Relaxed point defects in Hf3Zr16NbN40Zn19 (Cm)

Each is one defect in a periodic cell, named by the atoms that it adds and removes. Nearby atoms may have rearranged, and its site needn't be the most stable one. Unless it was free, the lattice is the bulk crystal's, which may come from another functional.

One interstitial H atom (HHf3N40NbZn19Zr16), relaxed in r2SCAN with the lattice free:
80
Lattice="-5.9825 -8.16 -0.001 -5.9825 8.16 -0.001 5.3701 0 -9.9879" pbc="T T T"
N -5.75 -0.013 -9.553
N 0.251 -4.938 -9.536
N 0.199 -1.548 -9.51
N 0.199 1.521 -9.51
N 0.251 4.911 -9.536
Hf -1.102 -6.516 -9.179
Hf -1.102 6.489 -9.179
Zr -1.02 -3.239 -9.143
H -4.847 -0.013 -9.074
Nb -1.231 -0.013 -9.122
Zr -1.02 3.212 -9.143
N -2.706 -4.925 -8.989
N -2.599 -1.65 -9.018
N 3.291 -0.013 -8.999
N -2.599 1.623 -9.018
N -2.706 4.898 -8.989
Zn -4.014 -3.263 -8.669
Zn -4.014 3.237 -8.669
Zn 1.923 -1.62 -8.626
Zn 1.923 1.593 -8.626
N -1.098 -0.013 -7.167
N -1.095 -6.537 -7.07
N -1.095 6.511 -7.07
N -1.113 -3.257 -7.034
N -1.113 3.23 -7.034
Zr -2.396 -4.895 -6.677
Zr -2.535 -1.631 -6.731
Zr 3.578 -0.013 -6.679
Zr -2.535 1.604 -6.731
Zr -2.396 4.869 -6.677
N -4.056 -3.262 -6.518
N 1.918 -1.638 -6.495
N 1.918 1.611 -6.495
N -4.056 3.235 -6.518
N -4.038 -0.013 -6.371
Zn 0.596 -3.282 -6.136
Zn -5.393 -1.604 -6.13
Zn 0.579 -0.013 -6.15
Zn -5.393 1.578 -6.13
Zn 0.596 3.255 -6.136
N -2.43 -1.654 -4.572
N -8.421 -0.013 -4.561
N -2.43 1.628 -4.572
N -2.443 -4.91 -4.55
N -2.443 4.883 -4.55
Zr -3.751 -6.536 -4.182
Zr -3.752 -3.266 -4.158
Zr -3.704 -0.013 -4.168
Zr -3.752 3.239 -4.158
Zr -3.751 6.509 -4.182
N -5.39 -4.905 -3.997
N -5.396 -1.655 -3.978
N 0.569 -0.013 -3.992
N -5.396 1.628 -3.978
N -5.39 4.878 -3.997
Zn -6.712 -0.013 -3.656
Zn -6.721 -3.274 -3.631
Zn -0.741 -1.667 -3.649
Zn -0.741 1.641 -3.649
Zn -6.721 3.247 -3.631
N -3.797 -6.565 -2.052
N -3.797 6.538 -2.052
N -3.785 -3.268 -2.038
N -3.796 -0.013 -2.015
N -3.785 3.241 -2.038
Zr -5.09 -4.91 -1.667
Zr -5.116 -1.623 -1.666
Hf 0.862 -0.013 -1.72
Zr -5.116 1.596 -1.666
Zr -5.09 4.883 -1.667
N -6.729 -3.281 -1.488
N -0.749 -1.633 -1.483
N -6.754 -0.013 -1.505
N -0.749 1.606 -1.483
N -6.729 3.255 -1.488
Zn -2.076 -3.295 -1.134
Zn -8.078 -1.631 -1.14
Zn -2.087 -0.013 -1.138
Zn -8.078 1.604 -1.14
Zn -2.076 3.268 -1.134
